Relaxed structures from a DFT study of interstitial F in amorphous InGaZnO4 of low density (5.24 g/cm³)

They can include metastable forms and reference structures, such as a clean host or a free molecule. Learned potentials proposed many of the starting structures, and made any amorphous part.

A periodic cell (FGa24In24O96Zn24, charge -1), relaxed in r2SCAN:
169
Lattice="13.4954 0 0 0 13.4954 0 0 0 13.4954" pbc="T T T"
O 9.981 9.547 0.045
O 9.878 1.529 0.141
Zn 11.813 1.684 0.104
O 4.692 11.103 0.153
O 4.553 1.02 0.343
Ga 5.999 7.783 0.27
O 2.004 12.576 0.422
In 8.933 13.229 0.353
Zn 8.914 3.162 0.488
O 12.807 10.374 0.605
O 13.035 0.193 0.671
Ga 0.729 5.931 0.704
O 6.072 5.973 0.71
O 2.52 6.301 0.663
O 2.005 9.554 0.676
O 0.637 4.106 0.987
Ga 11.072 10.521 1.092
O 10.614 12.269 1.108
Zn 2.165 2.913 1.225
Zn 8.914 8.319 1.187
Zn 3.049 11.061 1.216
In 5.824 12.498 1.151
O 4.628 8.048 1.504
Zn 0.383 9.093 1.549
O 3.728 3.736 1.802
In 4.232 5.74 1.777
O 13.394 7.104 1.848
Zn 1.102 0 1.916
O 7.82 12.433 1.902
O 11.915 2.072 2.136
O 10.214 7.499 2.335
In 4.496 1.899 2.447
In 11.692 13.466 2.39
O 8.863 3.174 2.512
Zn 13.135 3.507 2.467
Zn 11.631 6.337 2.619
O 2.122 1.464 2.665
O 8.459 9.36 2.938
O 6.045 10.803 2.886
O 5.033 13.466 2.851
O 11.51 4.487 3.006
Zn 4.83 9.248 2.982
O 11.222 10.199 2.967
O 6.044 3.139 3.052
Ga 7.878 11.073 3.141
Ga 10.487 2.694 3.222
O 3.372 10.755 3.243
O 13.335 12.516 3.239
O 10.151 0.773 3.507
O 0.414 9.521 3.517
Ga 10.091 8.839 3.584
O 4.453 5.88 3.789
Ga 7.642 2.844 3.852
Zn 0.525 7.47 3.88
Ga 12.744 10.878 3.859
In 4.841 11.959 4.224
O 0.373 3.544 4.296
O 2.288 7.827 4.314
Zn 2.175 9.779 4.442
O 12.493 6.553 4.545
O 8.938 11.773 4.497
In 1.864 2.239 4.598
Ga 8.949 0.112 4.71
O 3.917 2.547 4.74
In 5.207 4.24 4.714
O 5.027 8.652 4.892
O 7.677 1.373 4.981
O 10.51 3.062 5.064
In 12.117 4.408 5.074
O 7.216 4.007 5.326
O 10.333 8.417 5.33
In 3.789 7.024 5.429
O 12.232 11.078 5.61
O 6.347 11.186 5.604
Zn 10.398 11.601 5.905
Ga 6.228 9.401 6.004
O 4.296 12.957 6.006
O 2.054 1.101 6.338
Zn 4.225 1.394 6.263
O 2.094 10.649 6.261
In 11.886 7.31 6.408
O 9.877 13.468 6.37
O 4.632 5.369 6.46
Zn 10.424 1.877 6.614
O 7.585 8.392 6.742
Ga 9.346 8.828 6.83
Zn 2.474 12.589 6.827
O -0.001 8.485 6.912
O 11.969 5.273 6.964
In 7.3 2.943 7.069
In 0.07 10.649 7.186
O 12.158 2.333 7.255
O 2.964 7.758 7.273
O 9.629 10.548 7.367
In 5.675 11.96 7.43
O 5.431 2.051 7.591
In 0.503 1.411 7.732
O 5.49 9.723 7.754
In 3.395 9.756 7.821
O 0.875 3.547 7.89
O 10.555 7.918 7.913
O 0.776 12.662 7.87
O 8.88 2.01 7.983
Ga 1.288 7.79 8.018
Zn 8.803 13.452 8.049
Ga 12.57 3.971 8.1
Ga 5.084 5.305 8.228
O 3.719 11.846 8.381
O 6.79 4.545 8.492
Zn 6.787 8.041 8.521
O 6.944 13.113 8.466
O 1.6 9.44 8.942
O 12.341 10.925 8.854
O 0.775 6.381 9.048
Ga 10.522 10.78 8.988
Zn 1.839 4.665 9.055
O 5.349 6.944 9.09
O 3.771 4.51 9.225
O 9.934 12.484 9.318
In 5.687 1.161 9.445
O 8.357 7.164 9.42
O 13.366 1.097 9.679
Ga 10.107 7.732 9.7
Ga 7.824 5.409 9.823
O 12.089 3.924 9.866
In 0.075 12.483 9.913
Zn 8.887 2.398 10.012
O 9.197 4.287 10.121
Ga 3.632 12.118 10.234
O 9.898 9.516 10.252
Ga 12.153 2.169 10.518
O 10.469 1.44 10.639
O 7.311 1.457 10.697
O 11.346 6.755 10.664
O 5.172 13.004 10.689
Ga 1.808 9.691 10.799
O 3.565 10.343 10.815
O 2.271 13.195 10.792
In 13.463 6.773 10.916
O 4.486 2.165 11.048
Ga 3.657 3.815 10.975
O 1.823 4.091 10.969
Zn 5.176 6.644 10.968
Ga 10.439 13.117 10.975
Zn 10.753 4.865 11.088
O 6.89 10.584 11.234
Zn 7.083 12.535 11.219
O 0.664 10.985 11.281
O 6.977 5.849 11.395
O 12.146 12.728 11.5
O 1.553 8.047 11.583
O 9.119 12.225 11.942
O 4.556 5.001 12.043
In 8.698 10.011 12.002
Zn 5.186 10.178 12.011
O 12.612 2.714 12.216
O 4.854 8.113 12.256
Ga 0.697 3.634 12.384
In 6.063 1.688 12.466
O 0.031 5.537 12.519
In 2.921 0.559 12.568
Ga 6.298 4.851 12.767
F 10.076 4.448 12.924
O 1.872 2.268 12.97
In 0.028 11.982 13.02
O 6.949 13.395 13.058
O 7.087 3.301 13.253
In 3.001 8.083 13.264
O 7.553 8.569 13.403

A periodic cell (FGa24In24O96Zn24, charge -1), relaxed in HSE06:
169
Lattice="13.4954 0 0 0 13.4954 0 0 0 13.4954" pbc="T T T"
O 9.977 9.545 0.046
Zn 11.806 1.707 0.102
O 9.868 1.529 0.157
O 4.696 11.129 0.164
O 4.552 1.029 0.32
Ga 6.001 7.766 0.273
In 8.938 13.23 0.348
O 1.973 12.564 0.45
Zn 8.899 3.168 0.495
O 12.794 10.378 0.581
O 13.012 0.189 0.663
Ga 0.747 5.92 0.705
O 6.053 5.957 0.704
O 2.533 6.305 0.685
O 2.023 9.537 0.695
O 0.638 4.107 1.003
Ga 11.066 10.519 1.091
O 10.6 12.261 1.129
Zn 2.165 2.92 1.24
Zn 8.917 8.305 1.183
Zn 3.052 11.057 1.221
In 5.84 12.503 1.151
O 4.649 8.042 1.515
Zn 0.378 9.106 1.532
O 3.75 3.725 1.776
In 4.238 5.729 1.787
O 13.4 7.1 1.832
Zn 1.073 0.004 1.932
O 7.826 12.421 1.881
O 11.909 2.077 2.134
O 10.199 7.477 2.346
In 4.512 1.906 2.426
In 11.675 13.479 2.377
O 8.863 3.187 2.526
Zn 13.138 3.5 2.482
Zn 11.637 6.338 2.609
O 2.106 1.47 2.68
O 5.029 13.474 2.829
O 8.466 9.363 2.931
O 6.054 10.82 2.888
O 11.52 4.491 3.011
Zn 4.856 9.252 2.991
O 11.224 10.169 2.957
O 6.034 3.141 3.07
Ga 7.885 11.073 3.13
Ga 10.489 2.703 3.227
O 13.294 12.518 3.234
O 3.39 10.759 3.262
O 10.162 0.783 3.511
O 0.413 9.536 3.502
Ga 10.083 8.822 3.582
O 4.401 5.851 3.795
Ga 12.729 10.875 3.85
Ga 7.636 2.849 3.855
Zn 0.525 7.481 3.858
In 4.848 11.978 4.212
O 0.377 3.535 4.314
O 2.275 7.835 4.345
Zn 2.171 9.785 4.439
O 8.932 11.782 4.485
In 1.87 2.24 4.607
O 12.501 6.561 4.553
Ga 8.951 0.117 4.695
In 5.198 4.243 4.723
O 3.907 2.564 4.758
O 7.677 1.365 4.947
O 5.059 8.612 4.884
O 10.538 3.073 5.063
In 12.129 4.422 5.063
O 7.2 3.998 5.335
O 10.325 8.396 5.328
In 3.783 7.029 5.428
O 12.225 11.073 5.6
O 6.316 11.181 5.597
Zn 10.388 11.606 5.902
Ga 6.209 9.403 6.012
O 4.28 12.962 5.99
O 2.029 1.104 6.339
Zn 4.235 1.399 6.267
O 2.062 10.653 6.27
In 11.889 7.303 6.411
O 9.871 13.473 6.356
O 4.645 5.396 6.455
Zn 10.425 1.88 6.603
O 7.581 8.422 6.764
Ga 9.351 8.814 6.827
Zn 2.454 12.595 6.824
O 11.988 5.266 6.952
O 13.469 8.487 6.96
In 7.294 2.978 7.091
In 0.046 10.653 7.176
O 12.152 2.309 7.279
O 2.949 7.776 7.264
O 9.654 10.526 7.36
In 5.64 11.958 7.411
O 5.444 2.065 7.595
In 0.495 1.408 7.74
O 5.446 9.748 7.731
In 3.367 9.771 7.814
O 0.862 3.535 7.902
O 10.545 7.887 7.907
O 0.751 12.66 7.871
O 8.868 2.023 7.968
Ga 1.288 7.798 8.037
Zn 8.792 13.454 8.028
Ga 12.56 3.954 8.092
Ga 5.084 5.33 8.223
O 3.701 11.856 8.38
O 6.925 13.123 8.385
O 6.793 4.575 8.49
Zn 6.816 8.017 8.528
O 12.331 10.925 8.847
O 1.617 9.434 8.967
Ga 10.514 10.778 8.988
Zn 1.828 4.659 9.062
O 0.795 6.399 9.086
O 5.358 6.957 9.093
O 3.768 4.535 9.205
O 9.908 12.473 9.318
In 5.728 1.15 9.425
O 8.378 7.153 9.441
O 13.369 1.08 9.681
Ga 10.126 7.73 9.701
Ga 7.827 5.408 9.838
O 12.07 3.906 9.853
In 0.048 12.471 9.899
Zn 8.905 2.388 10.007
O 9.189 4.281 10.138
Ga 3.648 12.138 10.236
O 9.902 9.51 10.252
Ga 12.162 2.16 10.513
O 10.484 1.426 10.641
O 5.211 12.995 10.643
O 7.34 1.417 10.687
O 11.369 6.766 10.673
Ga 1.819 9.713 10.815
O 3.567 10.372 10.835
O 2.317 13.218 10.83
Ga 3.687 3.809 10.936
In 13.476 6.797 10.938
O 4.57 2.198 10.994
O 1.851 4.031 10.956
Zn 5.175 6.65 10.972
Ga 10.43 13.108 10.966
Zn 10.755 4.869 11.082
Zn 7.091 12.531 11.241
O 6.905 10.579 11.269
O 0.685 11.023 11.279
O 6.97 5.844 11.399
O 12.132 12.702 11.483
O 1.539 8.081 11.613
O 4.554 5 12.02
In 8.707 10.001 12.006
Zn 5.184 10.183 12.024
O 9.129 12.218 11.955
O 12.63 2.712 12.205
O 4.843 8.114 12.273
In 6.067 1.678 12.439
Ga 0.723 3.614 12.372
O 0.095 5.529 12.504
In 2.892 0.533 12.625
Ga 6.281 4.841 12.759
F 10.082 4.457 12.935
O 1.867 2.251 12.995
In 0.005 11.991 13.014
O 6.953 13.408 13.069
O 7.074 3.292 13.233
In 3.006 8.073 13.283
O 7.557 8.535 13.396
